Relaxed structures from a DFT study of the reaction BH2* → BH* + H* (decomposition of an adsorbed fragment; the group's H moves to a surface Ge atom that is three or more bonds from its site, and its B atom bonds to a surface Ge atom that is two bonds from its site) at the two atoms of one dimer (Ge-BH2 and Ge-H) on otherwise clean Ge(001)-2×1

They can include metastable forms and reference structures, such as a clean host or a free molecule. Learned potentials proposed many of the starting structures, and made any amorphous part.

A slab (BGe112H35), relaxed in r2SCAN+rVV10 with the first 64 atoms held:
148
Lattice="16.001 0 0 0 16.001 0 0 0 22.5" pbc="T T F"
H 2 0.829 6
H 6 0.829 6
H 10.001 0.829 6
H 14.001 0.829 6
H 2 3.171 6
H 6 3.171 6
H 10.001 3.171 6
H 14.001 3.171 6
H 2 4.829 6
H 6 4.829 6
H 10.001 4.829 6
H 14.001 4.829 6
H 2 7.171 6
H 6 7.171 6
H 10.001 7.171 6
H 14.001 7.171 6
H 2 8.83 6
H 6 8.83 6
H 10.001 8.83 6
H 14.001 8.83 6
H 2 11.172 6
H 6 11.172 6
H 10.001 11.172 6
H 14.001 11.172 6
H 2 12.83 6
H 6 12.83 6
H 10.001 12.83 6
H 14.001 12.83 6
H 2 15.172 6
H 6 15.172 6
H 10.001 15.172 6
H 14.001 15.172 6
Ge 2 2 7
Ge 6 2 7
Ge 10.001 2 7
Ge 14.001 2 7
Ge 2 6 7
Ge 6 6 7
Ge 10.001 6 7
Ge 14.001 6 7
Ge 2 10.001 7
Ge 6 10.001 7
Ge 10.001 10.001 7
Ge 14.001 10.001 7
Ge 2 14.001 7
Ge 6 14.001 7
Ge 10.001 14.001 7
Ge 14.001 14.001 7
Ge 0 2 8.414
Ge 4 2 8.414
Ge 8.001 2 8.414
Ge 12.001 2 8.414
Ge 0 6 8.414
Ge 4 6 8.414
Ge 8.001 6 8.414
Ge 12.001 6 8.414
Ge 0 10.001 8.414
Ge 4 10.001 8.414
Ge 8.001 10.001 8.414
Ge 12.001 10.001 8.414
Ge 0 14.001 8.414
Ge 4 14.001 8.414
Ge 8.001 14.001 8.414
Ge 12.001 14.001 8.414
Ge 4.011 0 9.827
Ge 7.939 0 9.827
Ge 15.934 0.002 9.821
Ge 4.05 4 9.821
Ge 7.98 3.999 9.823
Ge 12.04 4.003 9.834
Ge 15.971 4 9.828
Ge 4.02 8.003 9.826
Ge 7.957 8.003 9.823
Ge 12.04 7.988 9.807
Ge 15.947 8.001 9.825
Ge 4.066 11.999 9.823
Ge 7.988 12.001 9.821
Ge 12.07 12.01 9.808
Ge 15.993 12 9.828
Ge 11.999 15.999 9.83
Ge 1.962 0.001 11.143
Ge 2.018 4.001 11.142
Ge 1.976 8.002 11.149
Ge 10.006 7.97 11.118
Ge 2.039 12 11.149
Ge 10.042 12.016 11.117
Ge 10.003 4.013 11.17
Ge 9.958 15.977 11.17
Ge 5.971 -0.001 11.332
Ge 13.963 0.01 11.323
Ge 6.02 3.992 11.32
Ge 14.01 4.007 11.338
Ge 5.986 8.016 11.326
Ge 13.982 7.991 11.332
Ge 6.032 11.995 11.331
Ge 14.026 12 11.324
Ge 10.177 9.99 12.408
Ge 1.987 2.001 12.532
Ge 9.983 1.994 12.539
Ge 1.98 5.999 12.534
Ge 2.035 10.001 12.544
Ge 1.987 14.002 12.534
Ge 10 6.01 12.565
Ge 9.941 13.974 12.557
Ge 5.99 2.002 12.794
Ge 13.984 2.003 12.799
Ge 5.953 6.005 12.762
Ge 13.966 6 12.81
Ge 6.032 10.001 12.816
Ge 14.028 10.001 12.785
Ge 5.984 13.996 12.789
Ge 14.003 14.008 12.772
Ge 8.287 10.018 13.868
Ge 0.076 1.874 14.129
Ge 8.076 1.876 14.135
Ge 3.9 2.137 14.126
Ge 11.894 2.154 14.144
Ge 3.89 5.875 14.124
Ge 11.866 5.914 14.145
Ge 0.067 6.134 14.128
Ge 8.019 6.108 14.114
Ge 0.11 9.872 14.128
Ge 11.928 10 14.092
Ge 3.901 13.879 14.123
Ge 11.902 13.986 14.086
Ge 0.077 14.132 14.132
Ge 8.054 14.061 14.145
Ge 3.942 10.14 14.165
Ge 3.004 0.007 14.914
Ge 10.942 0.053 14.935
Ge 0.973 4.006 14.914
Ge 3.016 8.009 14.925
Ge 0.99 12.006 14.921
Ge 8.994 4.006 14.951
Ge 11.27 7.976 15.323
Ge 11.183 12.002 15.33
Ge 8.654 12.018 15.486
Ge 8.745 8.027 15.558
Ge 0.613 0.004 15.744
Ge 3.367 4.005 15.743
Ge 0.623 8 15.745
Ge 8.562 15.975 15.745
Ge 11.38 4.031 15.75
Ge 3.38 12.024 15.756
B 8.646 10.033 16.021
H 9.746 10.004 16.5
H 11.785 11.986 16.75
H 11.828 8.04 16.759
